Relaxed point defects in Cd2OTe (I-42d)

Each is one defect in a periodic cell, named by the atoms that it adds and removes. Nearby atoms may have rearranged, and its site needn't be the most stable one. Unless it was free, the lattice is the bulk crystal's, which may come from another functional.

Bi in place of one Cd atom (BiCd63O32Te32, charge +1), relaxed in r2SCAN:
128
Lattice="0 -11.5921 -11.3284 -11.5921 0 -11.3284 11.5921 0 -11.3284" pbc="T T T"
Te -2.83 -11.571 -31.171
Cd -1.462 -9.562 -29.667
Te 0.03 -11.56 -28.324
Cd -3.85 -10.121 -26.862
Cd 1.993 -10.109 -26.878
Cd -2.007 -7.222 -26.89
O -2.887 -11.572 -25.491
O 2.89 -11.571 -25.477
Te -0.007 -8.66 -25.496
Cd -7.206 -10.782 -24.125
Cd -1.439 -10.652 -24.079
Cd 4.337 -10.665 -24.057
Cd -4.372 -6.698 -24.071
Cd 1.452 -6.688 -24.079
Cd -1.456 -4.909 -24.068
O -5.767 -11.589 -22.657
O -0.005 -11.57 -22.657
O 5.805 -11.565 -22.65
Te -8.658 -8.755 -22.673
Te -2.907 -8.675 -22.674
Te 2.895 -8.674 -22.668
O 0 -5.792 -22.654
Cd 4.895 -7.241 -21.264
Cd -4.897 -4.322 -21.251
Cd -0.972 -1.549 -21.322
Bi -10.876 -10.122 -21.246
Cd -4.867 -10.123 -21.241
Cd 0.924 -10.127 -21.246
Cd 6.753 -10.125 -21.248
Cd -6.679 -7.207 -21.213
Cd -0.919 -7.248 -21.248
Cd 0.926 -4.366 -21.231
Te -2.89 -5.756 -19.853
Te -2.907 -11.582 -19.817
Te 2.893 -11.586 -19.829
Te -8.66 -11.505 -19.811
O -5.771 -8.661 -19.827
O -0.002 -8.687 -19.832
O 5.805 -8.688 -19.847
Te 2.917 -5.797 -19.832
Te 8.635 -5.77 -19.77
O 0.001 -2.893 -19.848
O 5.774 -2.879 -19.819
Cd -1.437 -9.608 -18.411
Cd 4.334 -9.589 -18.444
Cd -7.214 -9.468 -18.364
Cd 1.446 -7.766 -18.426
Cd 7.201 -7.785 -18.379
Cd -4.299 -7.737 -18.419
Cd -7.23 -3.815 -18.434
Cd -1.439 -3.803 -18.405
Cd 4.338 -3.816 -18.4
Cd -4.312 -1.961 -18.432
Cd 1.427 -1.965 -18.434
Cd -10.12 -7.656 -18.277
Te -5.862 -11.564 -17.034
Te 5.827 -11.552 -17.038
O -2.881 -8.681 -16.999
O 2.896 -8.684 -17.017
O 8.657 -8.674 -16.958
Te -5.782 -5.784 -16.995
Te 0.008 -5.785 -16.998
Te 5.767 -5.792 -16.964
Te 11.548 -5.726 -16.959
O -2.883 -2.875 -16.998
O 2.872 -2.874 -17.022
O 8.665 -2.884 -17.001
O -8.669 -8.64 -16.933
Cd -7.72 -1.445 -15.652
Cd -3.838 -10.136 -15.629
Cd 2.003 -10.149 -15.615
Cd -1.965 -7.243 -15.568
Cd 3.765 -7.233 -15.58
Cd -9.582 -4.331 -15.583
Cd -3.793 -4.331 -15.582
Cd 1.984 -4.332 -15.58
Cd 7.766 -4.332 -15.577
Cd -1.974 -1.412 -15.595
Cd 3.762 -1.421 -15.59
Cd -7.719 -7.214 -15.507
O -2.929 -11.585 -14.208
Te 0.032 -8.704 -14.173
O -2.88 -5.785 -14.167
O 8.661 -5.782 -14.154
Te -5.781 -2.878 -14.17
Te 0.002 -2.876 -14.173
Te 5.758 -2.872 -14.203
Te 11.559 -2.94 -14.193
Te -5.756 -8.702 -14.129
Te 5.731 -8.68 -14.127
O -8.681 -5.76 -14.143
O 2.872 -5.791 -14.141
Cd -10.114 -1.002 -12.874
Cd -1.452 -10.706 -12.823
Cd -1.432 -4.861 -12.756
Cd 4.338 -4.848 -12.76
Cd 7.195 -0.875 -12.793
Cd -4.315 -6.695 -12.735
Cd 1.425 -6.707 -12.731
Cd -7.233 -4.841 -12.728
Cd -4.306 -0.925 -12.741
Cd 1.44 -0.899 -12.739
O -11.586 -0.129 -11.456
Te 8.631 -2.898 -11.411
Te -2.832 -8.689 -11.336
O -5.78 -5.783 -11.34
O 0.002 -5.778 -11.314
O 5.769 -5.78 -11.334
Te -8.695 -2.874 -11.306
Te -2.888 -2.906 -11.314
Te 2.907 -2.871 -11.333
Cd -4.899 -4.328 -9.912
Cd 0.92 -4.302 -9.929
Cd -6.674 -1.448 -9.936
Cd -0.92 -1.42 -9.914
Cd 4.89 -1.422 -9.91
Cd -0.969 -7.135 -9.846
Te 2.893 -5.787 -8.517
O -0.007 -2.877 -8.506
O 5.81 -2.871 -8.498
O 0.009 -8.542 -8.369
Cd -1.466 -3.766 -7.096
Cd -4.368 -1.962 -7.078
Cd 1.452 -1.982 -7.088
O 2.913 -2.901 -5.692
Te 0.001 -0.006 -5.668
Cd -1.991 -1.445 -4.269
O 2.926 -0.021 -2.896

Bi in place of one Cd atom (BiCd23O12Te12, charge +3), loosely relaxed in HSE06:
48
Lattice="2.898 -8.6941 -5.6642 2.898 8.6941 -5.6642 8.6941 -2.898 5.6642" pbc="T T T"
O 5.836 0.07 -11.212
O 5.812 -2.936 -8.484
Cd 7.306 -1.988 -7.193
Cd 4.366 -3.925 -7.141
Cd 4.224 2.071 -7.104
Te 5.911 0.129 -5.916
Te 11.133 0.132 -5.854
O 2.998 -2.808 -5.813
O 8.639 -2.952 -5.739
Te 5.684 -6.049 -5.614
Te 5.736 5.978 -5.418
Cd 3.943 -1.275 -4.451
Cd 7.7 -4.4 -4.393
Cd 13.515 -4.484 -4.268
Cd 2.214 -4.071 -4.26
Cd 9.405 -1.513 -4.255
Cd 7.731 1.496 -4.241
Cd 3.798 4.25 -4.227
Bi 3.879 -7.492 -3.876
O 2.904 -5.761 -2.976
Te 5.705 -2.949 -2.957
Te 11.643 -2.732 -3.045
O 8.742 -5.678 -2.907
O 2.878 -0.063 -2.912
O 8.602 -0.022 -2.859
Te 11.663 2.682 -2.781
Te 5.694 2.805 -2.757
O 8.795 5.727 -2.69
Te 6.541 -8.734 -2.392
Cd 10.308 -4.731 -1.595
Cd 1.436 -0.959 -1.48
Cd 7.198 -1.02 -1.478
Cd 7.279 -5.92 -1.365
Cd 4.331 0.709 -1.431
Cd 10.009 0.811 -1.375
Cd 7.231 4.785 -1.436
Cd 4.205 -4.639 -1.257
Cd 10.094 -10.602 -1.235
Te 8.649 -2.996 -0.054
O 5.826 -0.076 -0.02
O 11.512 -0.035 0.03
Te 8.66 2.845 0
O 5.714 -5.632 0.066
Cd 5.177 -1.595 1.409
Cd 10.569 -1.492 1.426
Cd 6.658 1.413 1.424
Cd 6.837 -4.415 1.606
Te 8.606 -0.06 2.864

Bi in place of one Cd atom (BiCd23O12Te12, charge +2, atomic moments summing to 0.7 μB), loosely relaxed in HSE06:
48
Lattice="2.898 -8.6941 -5.6642 2.898 8.6941 -5.6642 8.6941 -2.898 5.6642" pbc="T T T"
O 5.783 -2.92 -8.466
Cd 4.335 -3.912 -7.118
Cd 7.233 -1.967 -7.115
Cd 4.288 2.08 -7.092
O 2.947 -2.869 -5.756
Te 5.84 0.104 -5.791
O 8.652 -2.907 -5.705
Te 5.733 -5.974 -5.621
O 8.639 3.009 -5.596
Te 5.742 5.904 -5.481
Cd 3.9 -1.387 -4.381
Cd 13.506 -4.457 -4.271
Cd 7.766 -4.347 -4.3
Cd 9.522 -1.446 -4.282
Cd 7.738 1.494 -4.216
Cd 3.785 4.284 -4.203
Bi 3.833 -7.461 -3.958
O 2.929 -5.702 -2.866
O 8.739 -5.722 -2.874
Te 5.764 -2.921 -2.902
Te 11.638 -2.776 -2.948
O 2.897 -0.066 -2.888
O 8.644 -0.01 -2.851
Te 11.602 2.741 -2.796
Te 5.708 2.845 -2.742
O 8.744 5.771 -2.748
Te 6.231 -8.699 -2.517
Cd 10.255 -4.772 -1.526
Cd 1.451 -1.001 -1.5
Cd 7.238 -0.993 -1.451
Cd 4.344 0.747 -1.433
Cd 10.048 0.838 -1.369
Cd 7.221 4.853 -1.43
Cd 7.289 -6.261 -1.341
Cd 4.269 -4.692 -1.29
Te 8.528 -8.601 -0.097
Te 8.677 -2.964 -0.03
O 0.057 -0.031 0.015
O 5.828 -0.049 -0.014
O 11.548 -0.012 0.025
Te 8.648 2.878 -0.027
Cd 10.717 -7.135 1.338
Cd 5.047 -1.512 1.418
Cd 10.64 -1.502 1.405
Cd 6.692 1.429 1.422
Cd 6.79 -4.369 1.539
Te 8.67 -0.057 2.825
Cd 7.251 -1.951 4.329

Bi in place of one Cd atom (BiCd23O12Te12, charge +1), loosely relaxed in HSE06:
48
Lattice="2.898 -8.6941 -5.6642 2.898 8.6941 -5.6642 8.6941 -2.898 5.6642" pbc="T T T"
O 5.799 -2.901 -8.469
Cd 4.361 -3.849 -7.072
Cd 7.241 -1.94 -7.092
Cd 4.336 2.051 -7.064
O 2.936 -2.895 -5.681
O 8.697 -2.869 -5.694
Te 5.821 0.062 -5.702
Te 5.837 -5.859 -5.644
Te 5.76 5.861 -5.541
Cd 13.545 -4.441 -4.295
Cd 3.903 -1.444 -4.304
Cd 9.641 -1.425 -4.266
Bi 3.655 -7.257 -4.215
Cd 7.857 -4.306 -4.229
Cd 7.784 1.465 -4.227
Cd 3.8 4.31 -4.202
Te 11.658 -2.854 -2.87
O 2.946 -0.036 -2.868
Te 5.871 -8.589 -2.776
O 8.745 -5.765 -2.827
Te 5.83 -2.917 -2.848
O 8.697 -0.005 -2.841
Te 11.561 2.829 -2.825
Te 5.764 2.869 -2.789
O 8.687 5.803 -2.824
O 2.922 -5.632 -2.737
Cd 1.498 -1.025 -1.533
Cd 10.219 -4.825 -1.44
Cd 7.273 -0.948 -1.424
Cd 4.384 0.817 -1.427
Cd 10.107 0.887 -1.38
Cd 7.233 4.871 -1.432
Cd 7.313 -6.566 -1.347
Cd 4.352 -4.742 -1.284
Te 8.706 -8.696 -0.064
O 0.049 -0.134 -0.095
O 5.807 -5.76 0.044
Te 8.712 -2.917 0.001
O 5.84 -0.017 0.01
O 11.58 0.004 0.02
Te 8.652 2.886 -0.014
Cd 10.64 -7.178 1.396
Cd 10.695 -1.482 1.411
Cd 4.927 -1.443 1.414
Cd 6.752 -4.332 1.456
Cd 6.74 1.426 1.459
Te 8.741 -0.034 2.844
Cd 7.273 -2.017 4.226

Fe in place of one Cd atom (Cd23FeO12Te12, atomic moments summing to 3.8 μB), loosely relaxed in r2SCAN:
48
Lattice="2.898 -8.6941 -5.6642 2.898 8.6941 -5.6642 8.6941 -2.898 5.6642" pbc="T T T"
O 5.829 -2.883 -8.481
Cd 4.403 -3.825 -7.065
Cd 7.284 -1.923 -7.084
Cd 4.385 1.961 -7.087
O 8.694 -2.897 -5.665
Te 11.516 0.008 -5.685
O 2.938 2.9 -5.679
Te 5.657 -5.884 -5.558
Te 5.777 -0.001 -5.608
O 2.975 -8.523 -5.541
Fe 3.628 -7.241 -4.251
Cd 7.744 -4.397 -4.328
Cd 13.637 -4.278 -4.18
Cd 3.77 -1.486 -4.212
Cd 9.566 -1.458 -4.213
Cd 7.774 1.481 -4.222
Cd 3.828 4.346 -4.232
Te 5.683 -8.622 -2.973
O 2.963 -5.953 -2.977
O 8.689 -5.801 -2.871
Te 5.806 -2.927 -2.844
Te 11.586 -2.891 -2.826
O 2.886 0.002 -2.811
O 8.689 0.023 -2.808
Te 5.8 2.909 -2.766
Cd 7.192 -6.711 -1.496
Cd 4.34 -4.931 -1.469
Cd 10.128 -4.911 -1.433
Cd 1.448 -0.875 -1.357
Cd 7.226 -0.914 -1.417
Cd 4.302 0.936 -1.361
Cd 10.165 0.931 -1.411
Cd 7.286 4.917 -1.396
O 5.788 -5.797 -0.01
O 11.595 -5.808 -0.023
Te 2.916 -2.922 -0.015
Te 8.689 -2.898 -0.014
O 5.794 0.003 0.004
Te 8.766 2.954 0.021
Cd 10.692 -7.315 1.331
Cd 6.725 -4.356 1.421
Cd 10.715 -1.469 1.383
Cd 6.741 1.464 1.385
Cd 4.872 -1.425 1.453
Te 8.769 -5.803 2.826
O 5.836 -2.878 2.842
Te 8.729 0.009 2.793
Cd 7.277 -1.922 4.257

Fe in place of one Cd atom (Cd23FeO12Te12, charge +2, atomic moments summing to 3.9 μB), loosely relaxed in r2SCAN:
48
Lattice="2.898 -8.6941 -5.6642 2.898 8.6941 -5.6642 8.6941 -2.898 5.6642" pbc="T T T"
O 5.806 -2.893 -8.451
Cd 4.316 -3.842 -7.123
Cd 7.213 -1.925 -7.062
Cd 4.379 1.97 -7.12
O 8.657 -2.876 -5.698
Te 11.458 0.023 -5.744
O 2.958 2.896 -5.689
Te 5.731 -5.998 -5.63
Te 5.831 0.079 -5.604
O 8.647 2.947 -5.636
Te 5.784 5.801 -5.645
O 3.008 -8.468 -5.47
Fe 3.77 -7.226 -4.278
Cd 7.755 -4.351 -4.3
Cd 3.791 -1.51 -4.28
Cd 13.588 -4.298 -4.179
Cd 9.533 -1.441 -4.225
Cd 3.797 4.351 -4.238
Cd 7.806 1.534 -4.149
O 3 -5.984 -3.094
Te 5.697 -8.49 -2.91
O 8.69 -5.782 -2.886
Te 5.791 -2.94 -2.854
Te 11.586 -2.857 -2.854
O 2.906 -0.055 -2.846
O 8.672 0.016 -2.794
O 8.702 5.823 -2.779
Te 5.708 2.892 -2.719
Cd 4.306 -4.911 -1.451
Cd 10.14 -4.868 -1.458
Cd 7.24 -6.558 -1.403
Cd 7.264 -0.953 -1.38
Cd 1.424 -0.88 -1.397
Cd 4.38 0.745 -1.422
Cd 10.162 0.898 -1.402
Cd 7.272 4.88 -1.37
O 11.587 -5.83 -0.056
Te 8.703 -2.921 0.015
Te 8.765 2.927 0.018
O 5.818 -0.03 0.056
Cd 10.618 -7.289 1.305
Cd 10.782 -1.507 1.348
Cd 6.76 1.464 1.408
Cd 6.721 -4.326 1.459
Cd 4.875 -1.46 1.46
Te 8.752 -5.815 2.843
Te 8.782 -0.061 2.77
Cd 7.262 -1.901 4.268

Fe in place of one Cd atom (Cd23FeO12Te12, charge +4, atomic moments summing to 3.9 μB), loosely relaxed in r2SCAN:
48
Lattice="2.898 -8.6941 -5.6642 2.898 8.6941 -5.6642 8.6941 -2.898 5.6642" pbc="T T T"
O 5.777 -2.919 -8.445
Cd 4.417 -4.028 -7.076
Cd 7.198 -1.976 -7.075
Cd 4.382 1.872 -7.142
O 2.967 2.914 -5.78
O 8.654 -2.882 -5.693
O 3.029 -3.065 -5.63
Te 5.834 0.005 -5.618
Te 11.423 0.11 -5.644
O 8.573 2.904 -5.63
Te 5.772 -6.163 -5.525
O 2.936 -8.38 -5.437
Cd 7.91 -4.462 -4.338
Cd 3.762 4.414 -4.305
Fe 3.676 -7.158 -4.243
Cd 3.928 -1.611 -4.215
Cd 9.527 -1.467 -4.227
Cd 13.592 -4.226 -4.086
Cd 7.754 1.421 -4.142
O 2.917 -5.917 -3.038
Te 5.595 -8.338 -2.889
O 8.819 -5.891 -2.925
O 3.058 -0.037 -2.897
Te 5.942 -3.125 -2.811
Te 11.476 -2.925 -2.777
Te 5.751 3.006 -2.801
O 8.623 -0.084 -2.713
Cd 10.341 -5.15 -1.499
Cd 4.525 0.831 -1.508
Cd 10.092 -10.502 -1.387
Cd 7.277 -6.468 -1.403
Cd 4.225 -4.914 -1.421
Cd 7.147 -1.072 -1.398
Cd 7.255 4.939 -1.371
Cd 1.519 -0.525 -1.339
Cd 10.029 0.789 -1.314
Te 2.796 -2.791 -0.109
Te 8.923 3.043 -0.093
O 5.88 -0.028 0.032
Te 8.825 -3.482 0.277
Cd 10.911 -1.57 1.261
Cd 6.957 1.438 1.326
Cd 10.542 -7.224 1.405
Cd 6.103 -4.212 1.42
Cd 4.683 -1.257 1.446
Te 8.728 -5.164 2.575
Te 8.873 -0.174 2.704
O 5.676 -2.683 2.854

Fe in place of one Cd atom (Cd23FeO12Te12, charge -2, atomic moments summing to 3.8 μB), loosely relaxed in r2SCAN:
48
Lattice="2.898 -8.6941 -5.6642 2.898 8.6941 -5.6642 8.6941 -2.898 5.6642" pbc="T T T"
O 5.825 -2.879 -8.486
Cd 4.421 -3.812 -7.051
Cd 7.283 -1.932 -7.083
Cd 4.418 1.978 -7.071
O 8.691 -2.91 -5.669
Te 11.516 -0.002 -5.691
O 2.943 2.902 -5.683
O 8.677 2.887 -5.69
O 2.97 -8.526 -5.556
Te 5.782 -0.005 -5.586
Te 5.663 -5.879 -5.536
Fe 3.638 -7.253 -4.275
Cd 7.736 -4.374 -4.302
Cd 13.64 -4.256 -4.167
Cd 3.753 -1.49 -4.215
Cd 9.564 -1.477 -4.214
Cd 7.794 1.487 -4.213
Cd 3.817 4.348 -4.236
Te 5.682 -8.622 -2.974
O 2.959 -5.972 -3.014
O 8.684 -5.798 -2.875
Te 5.793 -2.92 -2.816
Te 11.587 -2.886 -2.787
O 2.884 0.007 -2.818
O 8.694 0.013 -2.815
Te 5.804 2.915 -2.764
Cd 7.197 -6.709 -1.495
Cd 4.316 -4.964 -1.483
Cd 10.113 -4.922 -1.428
Cd 1.454 -0.874 -1.361
Cd 7.246 -0.903 -1.403
Cd 4.297 0.934 -1.368
Cd 10.167 0.914 -1.419
Cd 7.299 4.924 -1.392
O 11.591 -5.811 -0.029
Te 2.918 -2.925 -0.014
Te 8.696 -2.897 0.01
O 5.793 0.01 -0.002
Te 8.786 2.959 0.023
Cd 10.691 -7.314 1.328
Cd 6.703 -4.373 1.405
Cd 4.876 -1.413 1.446
Cd 10.719 -1.441 1.4
Cd 6.737 1.477 1.369
Te 8.764 -5.804 2.821
O 5.827 -2.882 2.818
Te 8.722 0.027 2.806
Cd 7.27 -1.946 4.235

Fe in place of one Cd atom (Cd23FeO12Te12, charge -1, atomic moments summing to 3.2 μB), loosely relaxed in r2SCAN:
48
Lattice="2.898 -8.6941 -5.6642 2.898 8.6941 -5.6642 8.6941 -2.898 5.6642" pbc="T T T"
O 5.829 -2.881 -8.486
Cd 4.417 -3.817 -7.057
Cd 7.289 -1.927 -7.089
Cd 4.398 1.965 -7.079
O 8.693 -2.904 -5.668
Te 11.521 0.004 -5.684
O 2.939 2.9 -5.682
Te 5.78 -0.006 -5.602
O 2.973 -8.52 -5.541
Te 5.656 -5.882 -5.543
Fe 3.633 -7.242 -4.257
Cd 7.742 -4.389 -4.318
Cd 13.638 -4.268 -4.176
Cd 3.761 -1.483 -4.215
Cd 9.564 -1.467 -4.215
Cd 7.78 1.484 -4.218
Cd 3.824 4.345 -4.236
Te 5.683 -8.622 -2.983
O 2.961 -5.963 -2.988
O 8.685 -5.802 -2.871
Te 5.8 -2.925 -2.837
Te 11.584 -2.89 -2.808
O 2.883 0.005 -2.815
O 8.689 0.017 -2.813
Te 5.803 2.913 -2.764
Cd 7.194 -6.713 -1.494
Cd 4.331 -4.945 -1.472
Cd 10.122 -4.918 -1.432
Cd 1.448 -0.87 -1.356
Cd 7.23 -0.909 -1.413
Cd 4.296 0.937 -1.364
Cd 10.165 0.921 -1.419
Cd 7.296 4.921 -1.393
O 5.786 -5.802 -0.014
O 11.594 -5.809 -0.026
Te 2.916 -2.92 -0.014
Te 8.694 -2.898 -0.007
O 5.789 0.005 0
Te 8.775 2.952 0.02
Cd 10.695 -7.315 1.33
Cd 6.719 -4.365 1.415
Cd 10.712 -1.454 1.391
Cd 6.735 1.468 1.376
Cd 4.875 -1.421 1.451
Te 8.769 -5.802 2.825
O 5.835 -2.88 2.832
Te 8.725 0.022 2.804
Cd 7.275 -1.933 4.249

Fe in place of one Cd atom (Cd63FeO32Te32, charge +1, atomic moments summing to 4.5 μB), relaxed in r2SCAN:
128
Lattice="0 -11.5921 -11.3284 -11.5921 0 -11.3284 11.5921 0 -11.3284" pbc="T T T"
Cd -1.409 -9.656 -29.745
O -2.86 -8.711 -28.334
Cd -3.815 -10.135 -26.906
Cd 2.009 -10.132 -26.882
Cd -1.97 -7.251 -26.902
O -2.91 -11.59 -25.487
Te 0.006 -8.699 -25.479
O -2.877 -5.79 -25.486
O 2.89 -5.787 -25.485
Cd -7.235 -10.705 -24.071
Cd -1.448 -10.689 -24.073
Cd 4.353 -10.677 -24.066
Cd -4.336 -6.708 -24.081
Cd 1.445 -6.708 -24.066
Cd -1.442 -4.859 -24.067
Te -2.889 -8.69 -22.667
Te 2.905 -8.689 -22.655
Te 8.652 -8.707 -22.691
O 0.001 -5.781 -22.654
Te -8.789 -8.797 -22.605
Te 2.881 -2.863 -22.63
Te -2.838 -2.844 -22.626
O -11.462 -11.36 -22.458
Cd -6.723 -7.255 -21.275
Cd -4.858 -4.344 -21.256
Fe -10.652 -10.142 -21.249
Cd -4.856 -10.143 -21.245
Cd 0.919 -10.143 -21.243
Cd 6.68 -10.142 -21.242
Cd -0.905 -7.245 -21.247
Cd 4.882 -7.237 -21.239
Cd 0.898 -4.335 -21.228
Cd -0.893 -1.368 -21.163
O -11.459 -8.925 -20.041
Te -8.791 -11.486 -19.896
O -5.806 -8.689 -19.856
Te 8.66 -11.577 -19.805
O 0.002 -8.693 -19.83
O 5.8 -8.686 -19.825
Te -2.888 -5.788 -19.828
Te 2.895 -5.783 -19.83
O -5.798 -2.914 -19.835
O 0.011 -2.869 -19.808
Cd -10.143 -7.834 -18.462
Cd -7.244 -9.578 -18.424
Cd -1.453 -9.597 -18.416
Cd 4.35 -9.609 -18.418
Cd -4.353 -7.774 -18.428
Cd 1.454 -7.781 -18.419
Cd 7.278 -7.801 -18.423
Cd -7.264 -3.828 -18.432
Cd -1.447 -3.802 -18.401
Cd 4.362 -3.831 -18.402
Cd -4.373 -1.997 -18.396
Cd 1.46 -1.97 -18.392
Te 0.006 -11.587 -17.013
Te 5.787 -11.59 -16.982
O -8.707 -8.698 -17.01
O -2.914 -8.696 -17.003
O 2.905 -8.69 -17.003
Te -11.574 -5.836 -17.021
Te -5.812 -5.799 -17.009
Te 0.006 -5.796 -16.996
Te 5.834 -5.809 -17.003
O -2.906 -2.896 -16.992
O 2.913 -2.887 -17.001
Te 0.021 -0.001 -16.959
Cd -3.821 -10.155 -15.587
Cd 2.008 -10.16 -15.604
Cd -7.803 -7.235 -15.587
Cd -2.002 -7.236 -15.599
Cd 3.821 -7.236 -15.598
Cd -9.615 -4.35 -15.583
Cd -3.833 -4.348 -15.585
Cd 1.988 -4.347 -15.581
Cd 7.795 -4.346 -15.575
Cd -7.798 -1.459 -15.579
Cd -2 -1.452 -15.567
Cd 3.825 -1.454 -15.558
O -2.862 -11.572 -14.155
O 2.892 -11.591 -14.152
Te -5.813 -8.698 -14.185
Te 0.016 -8.688 -14.208
O -2.909 -5.797 -14.173
O 2.91 -5.804 -14.157
Te -5.811 -2.896 -14.157
Te 0.004 -2.895 -14.17
Te 5.832 -2.88 -14.152
O 2.906 -0.005 -14.152
Te 5.766 -8.691 -14.135
Cd -4.381 -6.694 -12.772
Cd 1.45 -6.718 -12.768
Cd -1.45 -4.886 -12.763
Cd 4.361 -4.862 -12.755
Cd -1.41 -10.618 -12.748
Cd -7.263 -4.867 -12.733
Cd -10.141 -0.859 -12.699
Cd -4.352 -0.92 -12.736
Cd 1.45 -0.914 -12.74
Cd 7.279 -0.887 -12.732
O 0.002 -5.823 -11.352
O -5.801 -5.782 -11.326
O 5.797 -5.8 -11.335
Te -2.888 -2.905 -11.33
Te 2.889 -2.912 -11.328
O -5.803 -0.006 -11.308
O 0.002 -0.003 -11.327
O 5.8 -0.009 -11.329
Cd -0.905 -7.327 -10.001
Cd 0.888 -4.36 -9.928
Cd -4.862 -4.35 -9.905
Cd -0.907 -1.454 -9.913
Cd 4.879 -1.465 -9.923
Cd -6.718 -1.445 -9.892
Te -2.842 -5.846 -8.535
Te 2.877 -5.833 -8.533
O -5.794 -2.894 -8.495
O -0.003 -2.913 -8.501
Te -2.891 -0.005 -8.496
Te 2.905 -0.006 -8.507
Cd -1.451 -3.832 -7.089
Cd -4.334 -1.985 -7.076
Cd 1.448 -1.985 -7.095
O -2.88 -2.901 -5.666
O 2.891 -2.909 -5.678
Te -5.832 -0.001 -5.702
Cd -1.967 -1.439 -4.253
Te 0.022 -2.858 -2.815

Fe in place of one Cd atom (Cd23FeO12Te12, charge +1, atomic moments summing to 4.6 μB), relaxed in HSE06:
48
Lattice="2.898 -8.6941 -5.6642 2.898 8.6941 -5.6642 8.6941 -2.898 5.6642" pbc="T T T"
O 5.806 -2.895 -8.461
Cd 4.331 -3.841 -7.102
Cd 7.223 -1.918 -7.058
Cd 4.38 1.927 -7.095
O 8.669 -2.881 -5.676
Te 11.496 0.01 -5.697
O 2.948 2.894 -5.687
O 8.679 2.907 -5.657
Te 5.795 5.776 -5.666
Te 5.688 -5.903 -5.605
Te 5.781 0.021 -5.592
O 3.02 -8.478 -5.473
Fe 3.784 -7.238 -4.254
Cd 7.745 -4.36 -4.293
Cd 13.593 -4.301 -4.174
Cd 3.777 -1.496 -4.235
Cd 9.564 -1.446 -4.219
Cd 7.764 1.495 -4.2
Cd 3.822 4.339 -4.228
O 3.005 -5.993 -3.048
Te 5.703 -8.595 -2.932
O 8.691 -5.79 -2.879
Te 5.788 -2.93 -2.85
Te 11.575 -2.884 -2.84
O 2.894 -0.01 -2.824
O 8.685 0.025 -2.806
Te 5.782 2.919 -2.758
Cd 7.221 -6.654 -1.456
Cd 4.343 -4.904 -1.449
Cd 10.125 -4.878 -1.432
Cd 1.46 -0.889 -1.375
Cd 7.24 -0.936 -1.415
Cd 4.349 0.885 -1.407
Cd 10.166 0.925 -1.407
Cd 7.273 4.902 -1.385
O 11.582 -5.824 -0.029
Te 8.684 -2.906 -0.002
O 5.801 -0.009 0.013
Te 8.765 2.948 0.01
Cd 10.636 -7.299 1.327
Cd 6.73 -4.347 1.441
Cd 4.876 -1.459 1.416
Cd 10.724 -1.484 1.363
Cd 6.755 1.464 1.387
Te 8.756 -5.8 2.84
Te 8.735 -0.023 2.772
O 5.818 -2.866 2.857
Cd 7.267 -1.891 4.258

Fe in place of one Cd atom (Cd23FeO12Te12, atomic moments summing to 3.8 μB), relaxed in HSE06:
48
Lattice="2.898 -8.6941 -5.6642 2.898 8.6941 -5.6642 8.6941 -2.898 5.6642" pbc="T T T"
O 5.828 -2.886 -8.479
Cd 4.406 -3.84 -7.06
Cd 7.291 -1.911 -7.09
Cd 4.375 1.951 -7.081
O 8.697 -2.894 -5.664
Te 11.531 0.009 -5.683
O 2.93 2.903 -5.674
O 2.96 -8.557 -5.554
Te 5.671 -5.867 -5.556
Te 5.78 0 -5.615
Cd 7.739 -4.387 -4.317
Fe 3.61 -7.244 -4.25
Cd 13.612 -4.304 -4.189
Cd 3.787 -1.476 -4.217
Cd 9.589 -1.456 -4.216
Cd 7.763 1.474 -4.232
Cd 3.845 4.348 -4.234
Te 5.692 -8.635 -2.971
O 2.948 -5.926 -2.959
O 8.689 -5.801 -2.865
Te 5.808 -2.918 -2.847
Te 11.591 -2.893 -2.825
O 2.894 0.008 -2.813
O 8.691 0.02 -2.813
Te 5.803 2.906 -2.775
Cd 7.197 -6.739 -1.496
Cd 4.357 -4.92 -1.472
Cd 10.131 -4.897 -1.431
Cd 1.463 -0.885 -1.358
Cd 7.228 -0.92 -1.417
Cd 10.163 0.942 -1.414
Cd 4.306 0.957 -1.361
Cd 7.279 4.899 -1.401
O 5.798 -5.802 -0.011
O 11.598 -5.806 -0.021
Te 2.92 -2.928 -0.022
Te 8.695 -2.895 -0.014
O 5.795 0.005 0.006
Te 8.751 2.942 0.02
Cd 10.674 -7.291 1.346
Cd 6.736 -4.352 1.416
Cd 10.695 -1.463 1.391
Cd 4.856 -1.432 1.439
Cd 6.751 1.457 1.395
Te 8.756 -5.788 2.833
O 5.824 -2.877 2.838
Te 8.728 0.006 2.803
Cd 7.268 -1.918 4.254

Fe in place of one Cd atom (Cd23FeO12Te12, charge +4, atomic moments summing to 3.8 μB), loosely relaxed in HSE06:
48
Lattice="2.898 -8.6941 -5.6642 2.898 8.6941 -5.6642 8.6941 -2.898 5.6642" pbc="T T T"
O 5.781 -3.004 -8.442
Cd 4.245 -3.93 -7.144
Cd 4.347 1.863 -7.123
Cd 7.114 -2.194 -6.956
O 8.7 -2.941 -5.696
Te 5.944 -0.004 -5.736
Te 11.443 0.132 -5.671
O 2.953 2.859 -5.736
O 3.026 -2.978 -5.616
O 8.582 2.937 -5.644
O 2.857 -8.494 -5.523
Te 5.803 -6.286 -5.371
Cd 7.947 -4.501 -4.319
Cd 9.576 -1.467 -4.267
Cd 2.227 1.317 -4.321
Cd 3.83 4.349 -4.31
Fe 3.181 -7.137 -4.231
Cd 13.65 -4.339 -4.173
Cd 4.046 -1.549 -4.222
Cd 7.812 1.393 -4.195
Te 5.664 -7.966 -3.148
O 8.893 -5.866 -2.897
O 2.778 -5.771 -2.945
Te 11.553 -2.926 -2.883
O 3.127 -0.043 -2.865
Te 5.806 2.922 -2.864
Te 5.967 -3.142 -2.836
O 8.648 -0.118 -2.742
Cd 10.326 -4.986 -1.459
Cd 10.058 -10.553 -1.387
Cd 7.326 -6.412 -1.376
Cd 4.221 -4.888 -1.449
Cd 7.117 -1.045 -1.44
Cd 4.552 0.869 -1.444
Cd 7.262 4.835 -1.39
Cd 1.558 -0.543 -1.314
Cd 10.024 0.7 -1.293
Te 2.817 -2.772 -0.057
Te 8.924 2.95 -0.106
O 5.914 -0.049 0.071
Te 8.804 -3.39 0.311
Cd 10.503 -7.116 1.421
Cd 6.07 -4.211 1.427
Cd 7.003 1.4 1.385
Cd 4.668 -1.232 1.485
Te 8.724 -5.063 2.53
Te 8.903 -0.207 2.787
O 5.634 -2.688 2.865
